Relaxed structures: R-3m Bi2Te3(0001) on P4/nmm BiOI(001)

7 cells of Bi2Te3(0001) on 8 of BiOI(001), with [10-10] along [100]; the film is strained by +5.0% and +3.9% in the plane and −6.2% along its normal. The learned potential PET-MAD placed the film on the substrate, for up to three pairs of terminations. DFT then relaxed up to 6 Å on each side of the interface, with the rest of the substrate held and the rest of the film rigid, and the same atoms of each slab alone.

The interface (74 Bi, 32 I, 32 O and 63 Te atoms), relaxed in r2SCAN+rVV10:
201
Lattice="-7.9895 0 0 -3.9947 -15.979 0 0 0 60.48" pbc="T T F"
I -9.988 -15.976 7.43
I -5.993 -15.976 7.43
I -9.988 -11.981 7.43
I -5.993 -11.981 7.43
I -5.993 -7.986 7.43
I -1.998 -7.986 7.43
I -5.993 -3.991 7.43
I -1.998 -3.991 7.43
Bi -7.993 -13.984 9.288
Bi -3.998 -13.984 9.288
Bi -7.993 -9.99 9.288
Bi -3.998 -9.99 9.288
Bi -7.993 -5.995 9.288
Bi -3.998 -5.995 9.288
Bi -7.993 -2 9.288
Bi -3.998 -2 9.288
O -9.987 -13.983 10.505
O -5.992 -13.983 10.505
O -7.99 -11.985 10.506
O -3.995 -11.985 10.506
O -9.987 -9.989 10.505
O -5.992 -9.989 10.505
O -7.99 -7.99 10.506
O -3.995 -7.99 10.506
O -5.992 -5.994 10.505
O -1.998 -5.994 10.505
O -7.99 -3.995 10.506
O -3.995 -3.995 10.506
O -5.992 -1.999 10.505
O -1.998 -1.999 10.505
O -3.995 0 10.506
O 0 0 10.506
Bi -9.987 -11.984 11.725
Bi -5.992 -11.984 11.725
Bi -5.992 -7.989 11.725
Bi -1.997 -7.989 11.725
Bi -5.992 -3.995 11.725
Bi -1.997 -3.995 11.725
Bi -5.992 0 11.725
Bi -1.997 0 11.725
I -7.989 -13.982 13.568
I -3.995 -13.982 13.568
I -7.989 -9.987 13.568
I -3.995 -9.987 13.568
I -7.989 -5.992 13.568
I -3.995 -5.992 13.568
I -7.989 -1.997 13.568
I -3.995 -1.997 13.568
I -9.987 -11.984 16.67
I -5.992 -11.984 16.67
I -5.992 -7.989 16.67
I -1.997 -7.989 16.67
I -5.992 -3.995 16.67
I -1.997 -3.995 16.67
I -5.992 0 16.67
I -1.997 0 16.67
Bi -7.989 -13.982 18.513
Bi -3.995 -13.982 18.513
Bi -7.989 -9.987 18.513
Bi -3.995 -9.987 18.513
Bi -7.989 -5.992 18.513
Bi -3.995 -5.992 18.513
Bi -7.989 -1.997 18.513
Bi -3.995 -1.997 18.513
O -9.987 -13.982 19.731
O -5.993 -13.982 19.72
O -7.994 -11.984 19.732
O -3.991 -11.984 19.731
O -9.987 -9.987 19.728
O -5.992 -9.986 19.724
O -7.99 -7.99 19.732
O -3.995 -7.99 19.732
O -5.992 -5.992 19.728
O -1.998 -5.993 19.724
O -7.987 -3.995 19.732
O -4 -3.995 19.731
O -5.992 -1.997 19.731
O -1.998 -1.999 19.72
O -7.984 0 19.731
O -4.002 0 19.731
Bi -9.987 -11.985 20.941
Bi -5.992 -11.984 20.944
Bi -5.992 -7.988 20.942
Bi -1.998 -7.99 20.943
Bi -5.992 -3.994 20.941
Bi -1.998 -3.996 20.945
Bi -5.992 0 20.94
Bi -1.998 -0.001 20.945
I -7.972 -13.982 22.794
I -4.014 -13.984 22.787
I -7.982 -9.986 22.792
I -4.004 -9.99 22.789
I -7.997 -5.989 22.79
I -3.989 -5.994 22.793
I -8.009 -1.996 22.787
I -3.978 -1.998 22.795
Te -6.006 -15.97 26.115
Te -6.008 -11.428 26.126
Te -10.007 -9.092 26.15
Te -6.013 -6.868 26.15
Te -2.013 -4.533 26.125
Te -10.01 -13.674 26.168
Te -6.015 -2.286 26.167
Bi -4.677 -13.689 27.747
Bi -0.682 -2.268 27.747
Bi -8.656 -15.968 27.757
Bi -8.659 -11.396 27.756
Bi -4.671 -9.128 27.752
Bi -8.665 -6.829 27.752
Bi -4.664 -4.561 27.756
Te -11.321 -15.97 29.716
Te -7.346 -13.684 29.711
Te -3.336 -11.412 29.715
Te -7.339 -9.114 29.713
Te -3.345 -6.848 29.713
Te -7.33 -4.55 29.716
Te -3.351 -2.278 29.711
Bi -5.998 -15.966 31.673
Bi -9.992 -13.684 31.673
Bi -5.998 -11.401 31.673
Bi -9.992 -9.118 31.673
Bi -5.998 -6.835 31.673
Bi -2.003 -4.553 31.673
Bi -5.998 -2.27 31.673
Te -8.655 -15.97 33.282
Te -4.66 -13.687 33.282
Te -8.655 -11.404 33.282
Te -4.66 -9.122 33.282
Te -8.655 -6.839 33.282
Te -4.66 -4.556 33.282
Te -0.665 -2.273 33.282
Te -11.334 -15.968 36.08
Te -7.339 -13.686 36.08
Te -3.344 -11.403 36.08
Te -7.339 -9.12 36.08
Te -3.344 -6.838 36.08
Te -7.339 -4.555 36.08
Te -3.344 -2.272 36.08
Bi -6.002 -15.965 37.69
Bi -9.997 -13.682 37.69
Bi -6.002 -11.4 37.69
Bi -9.997 -9.117 37.69
Bi -6.002 -6.834 37.69
Bi -2.007 -4.551 37.69
Bi -6.002 -2.269 37.69
Te -8.66 -15.969 39.621
Te -4.666 -13.686 39.621
Te -8.66 -11.403 39.621
Te -4.666 -9.121 39.621
Te -8.66 -6.838 39.621
Te -4.666 -4.555 39.621
Te -0.671 -2.272 39.621
Bi -11.324 -15.966 41.553
Bi -7.329 -13.684 41.553
Bi -3.335 -11.401 41.553
Bi -7.329 -9.118 41.553
Bi -3.335 -6.835 41.553
Bi -7.329 -4.553 41.553
Bi -3.335 -2.27 41.553
Te -5.991 -15.97 43.162
Te -9.986 -13.687 43.162
Te -5.991 -11.404 43.162
Te -9.986 -9.122 43.162
Te -5.991 -6.839 43.162
Te -1.997 -4.556 43.162
Te -5.991 -2.273 43.162
Te -8.671 -15.968 45.96
Te -4.676 -13.686 45.96
Te -8.671 -11.403 45.96
Te -4.676 -9.12 45.96
Te -8.671 -6.838 45.96
Te -4.676 -4.555 45.96
Te -0.681 -2.272 45.96
Bi -11.328 -15.965 47.57
Bi -7.333 -13.682 47.57
Bi -3.339 -11.4 47.57
Bi -7.333 -9.117 47.57
Bi -3.339 -6.834 47.57
Bi -7.333 -4.551 47.57
Bi -3.339 -2.269 47.57
Te -5.984 -15.966 49.507
Te -9.978 -13.684 49.507
Te -5.984 -11.401 49.507
Te -9.978 -9.118 49.507
Te -5.983 -6.835 49.507
Te -1.989 -4.553 49.507
Te -5.984 -2.27 49.507
Bi -8.638 -15.964 51.493
Bi -4.643 -13.681 51.493
Bi -8.638 -11.398 51.493
Bi -4.643 -9.116 51.493
Bi -8.638 -6.833 51.493
Bi -4.643 -4.55 51.493
Bi -0.648 -2.267 51.493
Te -11.291 -15.967 53.097
Te -7.297 -13.684 53.097
Te -3.302 -11.401 53.097
Te -7.297 -9.118 53.097
Te -3.302 -6.836 53.097
Te -7.297 -4.553 53.097
Te -3.302 -2.27 53.097

The strained slab of R-3m Bi2Te3(0001) alone (42 Bi and 63 Te atoms), relaxed in r2SCAN+rVV10:
105
Lattice="-7.9895 0 0 -3.9947 -15.979 0 0 0 40.32" pbc="T T F"
Te -6.012 -15.971 6.681
Te -10.007 -13.688 6.681
Te -6.012 -11.405 6.681
Te -10.007 -9.122 6.681
Te -6.012 -6.84 6.681
Te -2.017 -4.557 6.681
Te -6.012 -2.274 6.681
Bi -8.673 -15.969 8.29
Bi -4.678 -13.686 8.29
Bi -8.673 -11.403 8.29
Bi -4.678 -9.121 8.29
Bi -8.673 -6.838 8.29
Bi -4.678 -4.555 8.29
Bi -0.683 -2.273 8.29
Te -11.324 -15.972 10.249
Te -7.33 -13.689 10.249
Te -3.335 -11.406 10.249
Te -7.33 -9.123 10.249
Te -3.335 -6.841 10.249
Te -7.33 -4.558 10.249
Te -3.335 -2.275 10.249
Bi -5.99 -15.969 12.211
Bi -9.985 -13.686 12.211
Bi -5.99 -11.403 12.211
Bi -9.985 -9.12 12.211
Bi -5.99 -6.838 12.211
Bi -1.995 -4.555 12.211
Bi -5.99 -2.272 12.211
Te -8.647 -15.972 13.82
Te -4.652 -13.689 13.82
Te -8.647 -11.406 13.82
Te -4.652 -9.124 13.82
Te -8.647 -6.841 13.82
Te -4.652 -4.558 13.82
Te -0.657 -2.276 13.82
Te -11.326 -15.97 16.618
Te -7.331 -13.688 16.618
Te -3.337 -11.405 16.618
Te -7.331 -9.122 16.618
Te -3.337 -6.84 16.618
Te -7.331 -4.557 16.618
Te -3.337 -2.274 16.618
Bi -5.994 -15.967 18.228
Bi -9.989 -13.684 18.228
Bi -5.994 -11.402 18.228
Bi -9.989 -9.119 18.228
Bi -5.994 -6.836 18.228
Bi -2 -4.554 18.228
Bi -5.994 -2.271 18.228
Te -8.653 -15.971 20.159
Te -4.658 -13.688 20.159
Te -8.653 -11.405 20.159
Te -4.658 -9.123 20.159
Te -8.653 -6.84 20.159
Te -4.658 -4.557 20.159
Te -0.663 -2.275 20.159
Bi -11.316 -15.969 22.091
Bi -7.322 -13.686 22.091
Bi -3.327 -11.403 22.091
Bi -7.322 -9.12 22.091
Bi -3.327 -6.838 22.091
Bi -7.322 -4.555 22.091
Bi -3.327 -2.272 22.091
Te -5.984 -15.972 23.701
Te -9.978 -13.689 23.701
Te -5.984 -11.406 23.701
Te -9.978 -9.124 23.701
Te -5.984 -6.841 23.701
Te -1.989 -4.558 23.701
Te -5.984 -2.276 23.701
Te -8.663 -15.97 26.499
Te -4.668 -13.688 26.499
Te -8.663 -11.405 26.499
Te -4.668 -9.122 26.499
Te -8.663 -6.84 26.499
Te -4.668 -4.557 26.499
Te -0.673 -2.274 26.499
Bi -11.321 -15.967 28.108
Bi -7.326 -13.684 28.108
Bi -3.331 -11.402 28.108
Bi -7.326 -9.119 28.108
Bi -3.331 -6.836 28.108
Bi -7.326 -4.554 28.108
Bi -3.331 -2.271 28.108
Te -5.976 -15.968 30.045
Te -9.971 -13.686 30.045
Te -5.976 -11.403 30.045
Te -9.971 -9.12 30.045
Te -5.976 -6.838 30.045
Te -1.981 -4.555 30.045
Te -5.976 -2.272 30.045
Bi -8.63 -15.966 32.031
Bi -4.636 -13.683 32.031
Bi -8.63 -11.4 32.031
Bi -4.636 -9.118 32.031
Bi -8.63 -6.835 32.031
Bi -4.636 -4.552 32.031
Bi -0.641 -2.269 32.031
Te -11.284 -15.969 33.635
Te -7.289 -13.686 33.635
Te -3.294 -11.403 33.635
Te -7.289 -9.12 33.635
Te -3.294 -6.838 33.635
Te -7.289 -4.555 33.635
Te -3.294 -2.272 33.635
